Relaxed surfaces of LaMnB4 (Cmmm)

Miller indices refer to the conventional cell with roughly a = 7.4 Å, b = 9.5 Å, c = 3.7 Å. A slab's termination, or an adsorbate's site, needn't be the most stable one. Unless it was free, the lattice is the bulk crystal's, which may come from another functional.

A (110) slab (32 B, 8 La and 8 Mn atoms), relaxed in r2SCAN:
48
Lattice="3.5969 0 0 0 12.2901 0 0 0 26.0894" pbc="T T F"
B 1.798 2.269 7.998
B 1.798 8.415 7.998
B 1.798 0.651 8.075
La 0 4.641 8.084
B 1.798 6.796 8.075
La 0 10.786 8.084
Mn 0 1.507 8.995
Mn 0 7.652 8.995
B 1.798 3.054 9.505
B 1.798 9.199 9.505
B 1.798 0.084 9.712
B 1.798 6.23 9.712
B 1.798 4.565 10.378
B 1.798 10.71 10.378
B 1.798 1.667 10.593
B 1.798 7.812 10.593
Mn 0 3.141 10.999
Mn 0 9.286 10.999
La 0 0.05 11.891
La 0 6.195 11.891
B 1.798 3.991 12.069
B 1.798 10.136 12.069
B 1.798 2.243 12.281
B 1.798 8.388 12.281
B 1.798 1.193 13.808
B 1.798 7.338 13.808
B 1.798 5.59 14.02
B 1.798 11.735 14.02
La 0 3.386 14.198
La 0 9.531 14.198
Mn 0 0.295 15.09
Mn 0 6.44 15.09
B 1.798 1.77 15.497
B 1.798 7.915 15.497
B 1.798 5.016 15.711
B 1.798 11.161 15.711
B 1.798 3.352 16.377
B 1.798 9.497 16.377
B 1.798 0.382 16.584
B 1.798 6.527 16.584
Mn 0 1.929 17.094
Mn 0 8.074 17.094
B 1.798 2.785 18.014
La 0 4.941 18.005
B 1.798 8.93 18.014
La 0 11.086 18.005
B 1.798 1.167 18.091
B 1.798 7.312 18.091

A (021) slab (64 B, 16 La and 16 Mn atoms), relaxed in r2SCAN:
96
Lattice="7.6732 0 0 0 11.9967 0 0 0 27.1539" pbc="T T F"
Mn 1.314 3.514 8.024
Mn 6.359 3.514 8.024
B 3.837 8.044 8.63
B 1.674 1.553 8.673
B 5.999 1.553 8.673
La 0 11.38 8.683
La 3.837 5.354 8.771
B 2.314 8.502 8.773
B 5.359 8.502 8.773
B 0 1.969 8.931
La 3.837 0.12 9.245
La 0 6.25 9.347
B 2.841 2.712 9.353
B 4.832 2.712 9.353
B 0.896 8.863 9.42
B 6.777 8.863 9.42
B 3.837 9.29 9.816
B 0 3.42 9.878
B 1.7 3.976 10.176
B 5.973 3.976 10.176
B 2.124 9.889 10.212
B 5.549 9.889 10.212
Mn 1.298 1.706 10.745
Mn 6.376 1.706 10.745
Mn 2.547 7.666 10.805
Mn 5.126 7.666 10.805
B 2.152 5.441 11.16
B 5.521 5.441 11.16
B 1.684 11.44 11.175
B 5.989 11.44 11.175
B 3.837 5.933 11.511
B 0 11.935 11.503
La 3.837 3.198 11.841
La 0 9.217 11.886
B 2.748 0.615 12.061
B 4.925 0.615 12.061
B 1.066 6.606 12.082
B 6.607 6.606 12.082
La 3.837 10.051 12.417
La 0 4.06 12.482
B 0 1.288 12.617
B 3.837 7.282 12.621
B 1.672 1.776 13.004
B 6.001 1.776 13.004
B 2.154 7.772 13.014
B 5.519 7.772 13.014
Mn 2.522 5.526 13.56
Mn 5.151 5.526 13.56
Mn 1.315 11.525 13.596
Mn 6.359 11.525 13.596
B 1.683 9.279 14.142
B 5.99 9.279 14.142
B 2.164 3.278 14.151
B 5.509 3.278 14.151
B 3.837 3.766 14.539
B 0 9.769 14.535
La 3.837 0.994 14.674
La 0 7 14.738
B 1.089 4.439 15.094
B 6.584 4.439 15.094
B 2.771 10.444 15.073
B 4.903 10.444 15.073
La 0 1.856 15.315
La 3.837 7.834 15.269
B 0 11.118 15.644
B 3.837 5.115 15.652
B 2.152 5.61 15.98
B 5.521 5.61 15.98
B 1.685 11.609 15.995
B 5.988 11.609 15.995
Mn 2.539 3.349 16.41
Mn 5.134 3.349 16.41
Mn 1.29 9.385 16.35
Mn 6.384 9.385 16.35
B 1.712 7.162 16.943
B 5.961 7.162 16.943
B 2.136 1.078 16.98
B 5.537 1.078 16.98
B 3.837 1.634 17.278
B 0 7.761 17.34
B 2.94 8.188 17.736
B 4.733 8.188 17.736
B 0.996 2.342 17.802
B 6.677 2.342 17.802
La 3.837 10.801 17.808
La 0 4.934 17.91
B 3.837 3.085 18.224
B 1.523 8.549 18.382
B 6.15 8.549 18.382
La 0 11.697 18.385
B 2.163 3.5 18.482
B 5.51 3.5 18.482
La 3.837 5.67 18.472
B 0 9.007 18.526
Mn 2.523 1.541 19.131
Mn 5.15 1.541 19.131

A (201) slab (64 B, 16 La and 16 Mn atoms), relaxed in r2SCAN:
96
Lattice="9.6005 0 0 0 10.518 0 0 0 26.1362" pbc="T T F"
Mn 4.8 1.193 8.461
B 0 2.83 8.465
Mn 0 6.452 8.461
B 4.8 8.089 8.465
B 4.8 3.197 8.755
B 0 8.456 8.755
La 2.847 5.122 8.905
La 6.753 5.122 8.905
La 1.953 10.381 8.905
La 7.647 10.381 8.905
B 1.461 2.681 9.146
B 8.139 2.681 9.146
B 3.339 7.94 9.146
B 6.262 7.94 9.146
B 3.232 2.433 9.361
B 6.368 2.433 9.361
B 1.568 7.692 9.361
B 8.032 7.692 9.361
B 0 1.814 9.878
B 4.8 7.073 9.878
Mn 0 4.313 10.097
Mn 4.8 9.572 10.097
B 3.915 1.211 10.48
B 5.685 1.211 10.48
B 0.885 6.47 10.48
B 8.715 6.47 10.48
Mn 4.8 3.358 10.878
Mn 0 8.617 10.878
B 0 0.409 11.08
B 4.8 5.668 11.08
B 1.501 5.223 11.54
B 8.1 5.223 11.54
B 3.3 10.482 11.54
B 6.301 10.482 11.54
La 1.886 2.437 11.815
La 7.715 2.437 11.815
B 3.331 4.877 11.839
B 6.27 4.878 11.839
La 2.915 7.696 11.815
La 6.686 7.696 11.815
B 1.469 10.137 11.839
B 8.131 10.137 11.839
B 0 4.513 12.304
B 4.8 9.772 12.304
Mn 4.8 1.517 12.699
Mn 0 6.776 12.699
B 3.954 3.69 13.068
B 5.647 3.69 13.068
B 0.847 8.949 13.068
B 8.754 8.949 13.068
Mn 0 0.604 13.437
Mn 4.8 5.863 13.437
B 0 2.868 13.832
B 4.8 8.127 13.832
B 3.331 2.503 14.298
B 6.27 2.503 14.298
La 1.886 4.943 14.321
La 7.715 4.943 14.321
B 1.469 7.762 14.298
B 8.131 7.762 14.298
La 2.915 10.202 14.321
La 6.686 10.202 14.321
B 1.501 2.158 14.596
B 8.1 2.158 14.596
B 3.3 7.417 14.596
B 6.301 7.417 14.596
B 4.8 1.713 15.056
B 0 6.972 15.056
Mn 4.8 4.022 15.258
Mn 0 9.281 15.258
B 0.885 0.911 15.657
B 8.716 0.911 15.657
B 3.915 6.17 15.657
B 5.685 6.17 15.657
Mn 0 3.067 16.039
Mn 4.8 8.326 16.039
B 4.8 0.308 16.258
B 0 5.567 16.258
B 3.232 4.947 16.775
B 6.368 4.947 16.775
B 1.568 10.206 16.775
B 8.033 10.206 16.775
B 1.461 4.7 16.99
B 8.139 4.699 16.99
B 3.339 9.959 16.99
B 6.262 9.958 16.99
La 2.847 2.258 17.231
La 6.754 2.258 17.231
La 1.953 7.517 17.231
La 7.647 7.517 17.231
B 4.8 4.184 17.381
B 0 9.443 17.381
Mn 0 0.928 17.675
B 0 4.55 17.671
Mn 4.8 6.187 17.675
B 4.8 9.809 17.671

A (111) slab (64 B, 16 La and 16 Mn atoms), relaxed in r2SCAN:
96
Lattice="8.4744 0 0 1.5267 10.1379 0 0 0 27.5854" pbc="T T F"
B 2.323 4.579 8.047
B 7.322 9.656 8.048
B 4.298 0.108 8.08
La 8.687 2.043 8.11
B 0.834 5.197 8.09
La 5.207 7.107 8.11
Mn 7.32 4.704 8.748
Mn 3.842 9.767 8.748
B 5.955 1.1 8.779
B 3.693 4.851 8.805
B 2.466 6.162 8.777
B 8.694 9.927 8.804
B 6.26 2.814 9.442
B 2.782 7.881 9.443
B 5.257 4.461 9.514
B 1.781 9.532 9.514
La 3.561 2.255 9.872
La 8.558 7.328 9.873
Mn 1.169 4.322 9.959
Mn 6.167 9.391 9.958
B 7.751 3.178 10.41
B 4.274 8.245 10.41
B 1.239 0.61 10.471
B 6.24 5.679 10.471
B 0.806 2.358 10.875
B 5.805 7.427 10.875
B 7.739 4.827 11.013
B 4.263 9.895 11.013
La 6.998 0.728 11.336
La 3.523 5.797 11.336
Mn 5.784 3.668 11.658
Mn 2.309 8.737 11.658
B 4.237 0.136 11.907
B 1.768 3.612 11.87
B 9.238 5.206 11.908
B 6.766 8.682 11.869
B 4.661 1.804 12.634
B 1.187 6.873 12.635
B 3.7 3.326 12.677
B 8.701 8.395 12.678
Mn 8.126 3.315 12.78
Mn 4.651 8.384 12.78
La 1.952 1.197 13.18
La 6.953 6.267 13.18
B 6.18 2.17 13.5
B 2.706 7.239 13.5
B 4.673 4.577 13.589
B 9.673 9.646 13.589
B 7.696 1.376 13.997
B 4.222 6.444 13.996
B 6.189 3.783 14.085
B 2.715 8.852 14.085
La 1.942 4.756 14.406
La 6.942 9.824 14.405
Mn 4.243 2.637 14.805
Mn 9.245 7.706 14.805
B 8.669 2.627 14.908
B 5.194 7.696 14.907
B 7.708 4.149 14.951
B 4.234 9.218 14.951
B 3.131 0.747 15.677
B 2.126 2.34 15.716
B 8.132 5.816 15.678
B 7.129 7.409 15.716
Mn 6.585 2.285 15.927
Mn 3.112 7.354 15.928
La 0.371 0.156 16.249
La 5.371 5.225 16.249
B 4.63 1.125 16.572
B 1.158 6.195 16.573
B 3.088 3.594 16.71
B 8.09 8.663 16.71
B 6.129 0.274 17.114
B 2.655 5.343 17.115
B 4.618 2.775 17.176
B 9.621 7.845 17.176
Mn 2.725 1.631 17.626
Mn 7.728 6.699 17.628
La 8.807 3.698 17.713
La 5.337 8.763 17.712
B 7.112 1.491 18.071
B 6.109 3.139 18.143
B 3.64 6.559 18.071
B 2.639 8.21 18.142
B 0.202 1.102 18.78
Mn 5.049 1.249 18.837
B 6.414 4.853 18.806
B 5.201 6.164 18.782
Mn 1.579 6.324 18.837
B 2.955 9.929 18.808
B 3.06 0.756 19.495
B 1.571 1.374 19.538
La 3.682 3.91 19.475
B 8.071 5.845 19.505
B 6.573 6.435 19.538
La 8.689 8.983 19.475

A (221) slab (80 B, 20 La and 20 Mn atoms), relaxed in r2SCAN:
120
Lattice="10.518 0 0 4.9202 10.9413 0 0 0 26.2294" pbc="T T F"
La 8.133 0.392 8
La 5.334 5.862 8
B 3.273 3.998 8.178
B 2.539 5.458 8.169
B 10.992 9.469 8.178
B 10.258 10.928 8.169
Mn 11.516 3.793 8.274
Mn 8.717 9.263 8.274
B 9.317 2.774 8.352
B 6.518 8.244 8.352
La 2.91 1.295 8.508
La 10.629 6.765 8.508
B 8.028 5.45 8.552
B 5.229 10.92 8.552
B 10.519 1.675 8.875
Mn 7.191 3.433 8.865
B 7.72 7.146 8.875
Mn 4.392 8.904 8.865
B 5.618 1.592 8.974
B 4.803 3.245 9.046
B 9.255 4.328 8.974
B 13.337 7.062 8.974
B 12.522 8.716 9.046
B 6.456 9.799 8.974
B 11.326 2.64 10.21
B 8.527 8.11 10.21
B 6.871 1.585 10.269
B 10.523 4.316 10.273
B 4.072 7.056 10.269
B 7.724 9.787 10.273
B 5.623 4.189 10.418
B 13.342 9.66 10.418
Mn 9.016 2.531 10.487
Mn 6.218 8.002 10.487
La 2.853 4.607 10.675
La 10.572 10.078 10.675
B 8.055 0.49 10.986
B 5.256 5.961 10.986
Mn 4.683 2.13 11.092
Mn 12.402 7.601 11.092
La 0.361 0.066 11.161
B 6.838 3.087 11.165
La 8.081 5.536 11.161
B 4.039 8.558 11.165
B 3.162 0.324 11.36
B 2.379 1.948 11.417
B 10.881 5.795 11.36
B 10.098 7.418 11.417
B 8.727 1.454 12.361
B 5.928 6.925 12.361
B 8.015 3.073 12.497
B 5.216 8.543 12.497
B 4.356 0.32 12.705
Mn 6.507 1.282 12.73
B 12.075 5.791 12.705
Mn 3.708 6.753 12.73
B 3.161 2.869 12.782
B 10.88 8.339 12.782
La 10.866 3.316 12.895
La 8.067 8.787 12.895
La 5.588 4.285 13.334
La 13.307 9.756 13.334
B 2.776 4.733 13.447
B 10.495 10.203 13.447
Mn 2.228 0.849 13.5
B 4.38 1.811 13.524
Mn 9.947 6.32 13.5
B 12.099 7.281 13.524
B 8.439 4.529 13.733
B 5.64 10 13.733
B 10.527 0.676 13.869
B 7.728 6.147 13.869
B 6.356 0.183 14.812
B 3.558 5.654 14.812
B 5.574 1.807 14.869
B 13.293 7.277 14.869
Mn 4.053 0.001 15.138
La 8.374 2.065 15.068
B 9.616 4.514 15.064
Mn 11.772 5.471 15.138
La 5.575 7.536 15.068
B 6.818 9.985 15.064
B 11.198 1.641 15.244
B 8.399 7.111 15.244
La 3.084 2.994 15.555
La 10.803 8.465 15.555
Mn 7.438 5.07 15.742
Mn 15.157 10.541 15.742
B 10.832 3.412 15.812
B 8.033 8.883 15.812
B 1.865 0.546 15.96
B 5.932 3.286 15.957
B 5.128 4.962 16.02
B 9.584 6.016 15.96
B 13.651 8.756 15.957
B 12.848 10.432 16.02
B 11.652 4.356 17.184
B 8.853 9.827 17.184
B 3.117 0.539 17.255
B 7.2 3.273 17.256
B 10.836 6.01 17.255
B 4.401 8.744 17.256
B 8.734 0.455 17.355
Mn 9.264 4.168 17.365
B 5.935 5.926 17.355
Mn 6.465 9.639 17.365
La 5.825 0.836 17.722
B 8.427 2.152 17.677
La 3.026 6.307 17.722
B 5.628 7.622 17.677
B 7.137 4.828 17.878
B 14.857 10.298 17.878
Mn 4.938 3.809 17.955
Mn 12.658 9.28 17.955
B 3.397 2.144 18.06
B 2.663 3.603 18.051
B 11.116 7.615 18.06
B 10.382 9.074 18.051
La 11.12 1.739 18.23
La 8.321 7.21 18.23
